Relaxed structures: R-3m Tl2O(0001) on P63/m Ba4Ta2O9(0001)

6 cells of Tl2O(0001) on 2 of Ba4Ta2O9(0001), with [10-10] along [11-20]; the film is strained by −0.2% and −0.2% in the plane and +0.4% along its normal. The learned potential PET-MAD placed the film on the substrate, for up to three pairs of terminations. DFT then relaxed up to 6 Å on each side of the interface, with the rest of the substrate held and the rest of the film rigid, and the same atoms of each slab alone.

The interface (24 Ba, 78 O, 12 Ta and 48 Tl atoms), relaxed in r2SCAN+rVV10:
162
Lattice="6.0695 0 0 0 10.5126 0 0 0 64" pbc="T T F"
Ba 0.036 10.47 7.46
O 2.014 10.033 8.776
O 5.711 1.758 8.944
O 4.799 9.132 8.938
O 1.551 4.026 8.995
O 4.758 4.54 9.026
O 2.607 7.179 8.971
Ba 0.042 6.808 9.29
Ba 3.032 1.915 9.418
Ta 6.051 3.471 9.801
Ta 3.088 8.76 9.779
Ba 3.043 5.264 11.118
O 1.602 8.309 11.244
O 1.175 2.469 11.308
O 4.607 2.931 11.321
O 0.258 5 11.28
O 4.215 7.766 11.274
O 3.35 10.291 11.278
Ba 6.066 0.001 11.375
Ta 0 3.504 12.771
Ta 3.035 8.761 12.771
Ba 3.035 1.752 13.219
Ba 0 7.008 13.219
O 5.654 1.862 13.615
O 1.63 3.966 13.615
O 4.855 4.685 13.615
O 2.619 7.118 13.615
O 4.665 9.222 13.615
O 1.82 9.941 13.615
Ba 0 0 15.389
Ba 3.035 5.256 15.389
O 4.249 0.571 17.163
O 1.405 1.291 17.163
O 3.45 3.394 17.163
O 1.214 5.827 17.163
O 4.439 6.547 17.163
O 0.415 8.651 17.163
Ba 0 3.504 17.56
Ba 3.035 8.761 17.56
Ta 3.035 1.752 18.008
Ta 0 7.008 18.008
Ba 0 0 19.494
O 2.745 0.235 19.494
O 4.494 2.26 19.494
O 1.866 2.762 19.494
Ba 3.035 5.256 19.494
O 5.779 5.491 19.494
O 1.459 7.516 19.494
O 4.9 8.018 19.494
Ta 3.035 1.752 20.98
Ta 0 7.008 20.98
Ba 0 3.504 21.427
Ba 3.035 8.761 21.427
O 4.249 0.571 21.824
O 1.405 1.291 21.824
O 3.45 3.394 21.824
O 1.214 5.827 21.824
O 4.439 6.547 21.824
O 0.415 8.651 21.824
Ba 0 0 23.598
Ba 3.035 5.256 23.598
O 5.654 1.862 25.372
O 1.63 3.966 25.372
O 4.855 4.685 25.372
O 2.619 7.118 25.372
O 4.665 9.222 25.372
O 1.82 9.941 25.372
Ba 3.035 1.752 25.769
Ba 0 7.008 25.769
Ta 0.001 3.504 26.224
Ta 3.034 8.764 26.205
Ba 3.03 5.264 27.589
O 1.17 2.481 27.708
O 0.328 5.025 27.698
O 4.209 7.743 27.689
O 1.571 8.21 27.66
O 3.301 10.261 27.706
Ba 0.01 0.004 27.832
O 4.641 3.045 27.757
Ta 0.064 3.494 29.207
Ta 3.017 8.743 29.19
Ba 0.005 7.196 29.569
Ba 3.083 1.552 29.674
O 1.792 3.847 29.997
O 2.655 7.027 30.011
O 4.571 9.29 30.043
O 1.711 9.81 29.969
O 5.635 1.945 30.076
O 5.11 4.811 30.178
Ba 3.115 5.186 31.459
Tl 5.245 1.691 34.208
Tl 5.237 8.664 34.207
Tl 2.215 10.431 34.204
Tl 2.205 3.397 34.459
Tl 5.289 5.177 34.45
Tl 2.191 6.944 34.455
O 0.179 10.423 35.702
O 3.212 8.671 35.81
O 3.205 1.691 35.862
O 0.213 3.443 35.891
O 3.237 5.176 35.927
O 0.215 6.901 35.925
Tl 1.181 1.618 37.334
Tl 1.189 8.734 37.33
Tl 4.252 10.429 37.266
Tl 4.253 3.393 37.402
Tl 4.246 6.962 37.397
Tl 1.221 5.17 37.458
Tl 3.24 1.669 40.725
Tl 0.205 3.421 40.725
Tl 3.24 5.174 40.725
Tl 0.205 6.926 40.725
Tl 3.24 8.678 40.725
Tl 0.205 10.43 40.725
O 1.22 1.671 42.245
O 4.255 3.423 42.245
O 1.22 5.175 42.245
O 4.255 6.927 42.245
O 1.22 8.679 42.245
O 4.255 10.431 42.245
Tl 5.264 1.671 43.758
Tl 2.229 3.424 43.758
Tl 5.264 5.176 43.758
Tl 2.229 6.928 43.758
Tl 5.264 8.68 43.758
Tl 2.229 10.432 43.758
Tl 3.241 1.668 47.128
Tl 0.206 3.42 47.128
Tl 3.241 5.173 47.128
Tl 0.206 6.925 47.128
Tl 3.241 8.677 47.128
Tl 0.206 10.429 47.128
O 1.221 1.669 48.642
O 4.256 3.421 48.642
O 1.221 5.173 48.642
O 4.256 6.926 48.642
O 1.221 8.678 48.642
O 4.256 10.43 48.642
Tl 5.265 1.671 50.161
Tl 2.23 3.423 50.161
Tl 5.265 5.175 50.161
Tl 2.23 6.927 50.161
Tl 5.265 8.679 50.161
Tl 2.23 10.431 50.161
Tl 1.216 1.671 53.505
Tl 4.251 3.423 53.505
Tl 1.216 5.175 53.505
Tl 4.251 6.927 53.505
Tl 1.216 8.679 53.505
Tl 4.251 10.431 53.505
O 5.26 1.67 55.023
O 2.225 3.422 55.023
O 5.26 5.174 55.023
O 2.225 6.926 55.023
O 5.26 8.678 55.023
O 2.225 10.431 55.023
Tl 3.24 1.672 56.533
Tl 0.205 3.424 56.533
Tl 3.24 5.176 56.533
Tl 0.205 6.928 56.533
Tl 3.24 8.68 56.533
Tl 0.205 10.432 56.533

The strained slab of R-3m Tl2O(0001) alone (24 O and 48 Tl atoms), relaxed in r2SCAN+rVV10:
72
Lattice="6.0695 0 0 0 10.5126 0 0 0 35.84" pbc="T T F"
Tl 5.269 1.664 6.829
Tl 2.236 3.418 6.83
Tl 5.268 5.167 6.831
Tl 2.233 6.921 6.83
Tl 5.269 8.672 6.829
Tl 2.234 10.426 6.829
O 3.241 1.661 8.341
O 0.208 3.416 8.343
O 3.243 5.167 8.341
O 0.206 6.919 8.341
O 3.239 8.669 8.338
O 0.206 10.423 8.34
Tl 1.224 1.664 9.861
Tl 4.258 3.414 9.86
Tl 1.224 5.168 9.86
Tl 4.259 6.922 9.858
Tl 1.225 8.674 9.857
Tl 4.258 10.425 9.858
Tl 3.247 1.662 13.203
Tl 0.213 3.414 13.203
Tl 3.247 5.166 13.203
Tl 0.213 6.918 13.203
Tl 3.247 8.671 13.203
Tl 0.213 10.423 13.203
O 1.227 1.664 14.723
O 4.262 3.416 14.723
O 1.227 5.168 14.723
O 4.262 6.92 14.723
O 1.227 8.672 14.723
O 4.262 10.424 14.723
Tl 5.271 1.664 16.236
Tl 2.236 3.416 16.236
Tl 5.271 5.168 16.236
Tl 2.236 6.921 16.236
Tl 5.271 8.673 16.236
Tl 2.236 10.425 16.236
Tl 3.248 1.661 19.606
Tl 0.213 3.413 19.606
Tl 3.248 5.165 19.606
Tl 0.213 6.918 19.606
Tl 3.248 8.67 19.606
Tl 0.213 10.422 19.606
O 1.228 1.662 21.12
O 4.263 3.414 21.12
O 1.228 5.166 21.12
O 4.263 6.918 21.12
O 1.228 8.671 21.12
O 4.263 10.423 21.12
Tl 5.272 1.663 22.639
Tl 2.237 3.416 22.639
Tl 5.272 5.168 22.639
Tl 2.237 6.92 22.639
Tl 5.272 8.672 22.639
Tl 2.237 10.424 22.639
Tl 1.223 1.664 25.983
Tl 4.258 3.416 25.983
Tl 1.223 5.168 25.983
Tl 4.258 6.92 25.983
Tl 1.223 8.672 25.983
Tl 4.258 10.424 25.983
O 5.267 1.663 27.501
O 2.232 3.415 27.501
O 5.267 5.167 27.501
O 2.232 6.919 27.501
O 5.267 8.671 27.501
O 2.232 10.423 27.501
Tl 3.247 1.665 29.011
Tl 0.212 3.417 29.011
Tl 3.247 5.169 29.011
Tl 0.212 6.921 29.011
Tl 3.247 8.673 29.011
Tl 0.212 10.425 29.011

The interface (24 Ba, 78 O, 12 Ta and 48 Tl atoms), relaxed in r2SCAN+rVV10:
162
Lattice="6.0695 0 0 0 10.5126 0 0 0 64" pbc="T T F"
Ba 0.036 10.47 7.383
O 2.014 10.033 8.699
O 5.711 1.758 8.868
O 1.551 4.026 8.919
O 4.758 4.54 8.95
O 2.607 7.179 8.894
O 4.799 9.132 8.861
Ba 0.042 6.808 9.214
Ba 3.032 1.915 9.341
Ta 6.051 3.471 9.724
Ta 3.088 8.76 9.703
Ba 3.043 5.264 11.041
O 1.175 2.469 11.232
O 4.607 2.931 11.244
O 0.258 5 11.204
O 4.215 7.766 11.198
O 1.602 8.309 11.167
O 3.35 10.291 11.201
Ba 6.066 0.001 11.298
Ta 0 3.504 12.694
Ta 3.035 8.761 12.694
Ba 3.035 1.752 13.142
Ba 0 7.008 13.142
O 5.654 1.862 13.539
O 1.63 3.966 13.539
O 4.855 4.685 13.539
O 2.619 7.118 13.539
O 4.665 9.222 13.539
O 1.82 9.941 13.539
Ba 0 0 15.313
Ba 3.035 5.256 15.313
O 4.249 0.571 17.087
O 1.405 1.291 17.087
O 3.45 3.394 17.087
O 1.214 5.827 17.087
O 4.439 6.547 17.087
O 0.415 8.651 17.087
Ba 0 3.504 17.483
Ba 3.035 8.761 17.483
Ta 3.035 1.752 17.931
Ta 0 7.008 17.931
Ba 0 0 19.417
O 2.745 0.235 19.417
O 4.494 2.26 19.417
O 1.866 2.762 19.417
Ba 3.035 5.256 19.417
O 5.779 5.491 19.417
O 1.459 7.516 19.417
O 4.9 8.018 19.417
Ta 3.035 1.752 20.903
Ta 0 7.008 20.903
Ba 0 3.504 21.351
Ba 3.035 8.761 21.351
O 4.249 0.571 21.747
O 1.405 1.291 21.747
O 3.45 3.394 21.747
O 1.214 5.827 21.747
O 4.439 6.547 21.747
O 0.415 8.651 21.747
Ba 0 0 23.521
Ba 3.035 5.256 23.521
O 5.654 1.862 25.295
O 1.63 3.966 25.295
O 4.855 4.685 25.295
O 2.619 7.118 25.295
O 4.665 9.222 25.295
O 1.82 9.941 25.295
Ba 3.035 1.752 25.692
Ba 0 7.008 25.692
Ta 0.002 3.504 26.148
Ta 3.034 8.764 26.129
Ba 3.029 5.265 27.512
O 1.167 2.48 27.631
O 0.325 5.026 27.62
O 4.207 7.743 27.613
O 1.57 8.21 27.585
O 3.3 10.262 27.628
O 4.637 3.045 27.68
Ba 0.008 0.003 27.756
Ta 0.057 3.494 29.129
Ta 3.014 8.743 29.113
Ba 0.001 7.197 29.495
Ba 3.079 1.553 29.594
O 1.788 3.845 29.915
O 2.653 7.03 29.941
O 1.711 9.812 29.894
O 5.63 1.946 30
O 4.569 9.291 29.962
O 5.103 4.812 30.1
Ba 3.101 5.179 31.381
Tl 4.967 1.451 34.119
Tl 1.922 10.173 34.087
Tl 4.951 8.405 34.156
Tl 1.935 3.184 34.323
Tl 5.015 4.925 34.426
Tl 1.92 6.702 34.407
O 3.973 10.164 35.629
O 0.919 1.458 35.682
O 3.95 3.191 35.84
O 0.917 8.422 35.754
O 0.909 4.932 35.886
O 3.943 6.668 35.867
Tl 2.944 1.375 37.21
Tl 5.965 10.199 37.164
Tl 5.977 3.118 37.327
Tl 2.954 8.495 37.258
Tl 2.942 4.917 37.379
Tl 5.965 6.731 37.361
Tl 4.973 1.421 40.693
Tl 1.939 3.173 40.693
Tl 4.973 4.925 40.693
Tl 1.939 6.677 40.693
Tl 4.973 8.429 40.693
Tl 1.939 10.181 40.693
O 0.924 1.421 42.207
O 3.958 3.173 42.207
O 0.924 4.926 42.207
O 3.958 6.678 42.207
O 0.924 8.43 42.207
O 3.958 10.182 42.207
Tl 2.95 1.423 43.726
Tl 5.984 3.175 43.726
Tl 2.95 4.927 43.726
Tl 5.984 6.679 43.726
Tl 2.95 8.431 43.726
Tl 5.984 10.183 43.726
Tl 0.928 1.421 47.078
Tl 3.963 3.174 47.078
Tl 0.928 4.926 47.078
Tl 3.963 6.678 47.078
Tl 0.928 8.43 47.078
Tl 3.963 10.182 47.078
O 2.948 1.423 48.598
O 5.982 3.175 48.598
O 2.948 4.927 48.598
O 5.982 6.679 48.598
O 2.948 8.431 48.598
O 5.982 10.184 48.598
Tl 4.974 1.424 50.111
Tl 1.939 3.176 50.111
Tl 4.974 4.928 50.111
Tl 1.939 6.68 50.111
Tl 4.974 8.432 50.111
Tl 1.939 10.184 50.111
Tl 0.927 1.433 53.546
Tl 3.961 3.185 53.546
Tl 0.927 4.938 53.546
Tl 3.961 6.69 53.546
Tl 0.927 8.442 53.546
Tl 3.961 10.194 53.546
O 2.952 1.432 55.067
O 5.987 3.184 55.067
O 2.952 4.936 55.067
O 5.987 6.688 55.067
O 2.952 8.44 55.067
O 5.987 10.192 55.067
Tl 4.972 1.434 56.576
Tl 1.938 3.186 56.576
Tl 4.972 4.938 56.576
Tl 1.938 6.69 56.576
Tl 4.972 8.442 56.576
Tl 1.938 10.195 56.576

The strained slab of R-3m Tl2O(0001) alone (24 O and 48 Tl atoms), relaxed in r2SCAN+rVV10:
72
Lattice="6.0695 0 0 0 10.5126 0 0 0 35.84" pbc="T T F"
Tl 4.952 1.405 6.757
Tl 1.918 3.157 6.757
Tl 4.952 4.909 6.758
Tl 1.918 6.661 6.757
Tl 4.953 8.413 6.757
Tl 1.917 10.166 6.757
O 0.906 1.405 8.275
O 3.942 3.156 8.275
O 0.906 4.908 8.275
O 3.941 6.662 8.276
O 0.908 8.413 8.275
O 3.94 10.165 8.274
Tl 2.928 1.404 9.782
Tl 5.963 3.156 9.784
Tl 2.928 4.908 9.783
Tl 5.963 6.661 9.784
Tl 2.928 8.413 9.785
Tl 5.962 10.165 9.782
Tl 4.952 1.397 13.212
Tl 1.917 3.149 13.212
Tl 4.952 4.901 13.212
Tl 1.917 6.653 13.212
Tl 4.952 8.405 13.212
Tl 1.917 10.157 13.212
O 0.903 1.397 14.725
O 3.937 3.15 14.725
O 0.903 4.902 14.725
O 3.937 6.654 14.725
O 0.903 8.406 14.725
O 3.937 10.158 14.725
Tl 2.928 1.399 16.244
Tl 5.963 3.151 16.244
Tl 2.928 4.903 16.244
Tl 5.963 6.655 16.244
Tl 2.928 8.407 16.244
Tl 5.963 10.159 16.244
Tl 0.907 1.397 19.597
Tl 3.941 3.15 19.597
Tl 0.907 4.902 19.597
Tl 3.941 6.654 19.597
Tl 0.907 8.406 19.597
Tl 3.941 10.158 19.597
O 2.926 1.399 21.116
O 5.961 3.151 21.116
O 2.926 4.903 21.116
O 5.961 6.655 21.116
O 2.926 8.408 21.116
O 5.961 10.16 21.116
Tl 4.953 1.4 22.63
Tl 1.918 3.152 22.63
Tl 4.953 4.904 22.63
Tl 1.918 6.656 22.63
Tl 4.953 8.408 22.63
Tl 1.918 10.16 22.63
Tl 0.905 1.409 26.065
Tl 3.94 3.162 26.065
Tl 0.905 4.914 26.065
Tl 3.94 6.666 26.065
Tl 0.905 8.418 26.065
Tl 3.94 10.17 26.065
O 2.931 1.408 27.586
O 5.965 3.16 27.586
O 2.931 4.912 27.586
O 5.965 6.664 27.586
O 2.931 8.416 27.586
O 5.965 10.168 27.586
Tl 4.951 1.41 29.095
Tl 1.917 3.162 29.095
Tl 4.951 4.914 29.095
Tl 1.917 6.666 29.095
Tl 4.951 8.418 29.095
Tl 1.917 10.171 29.095
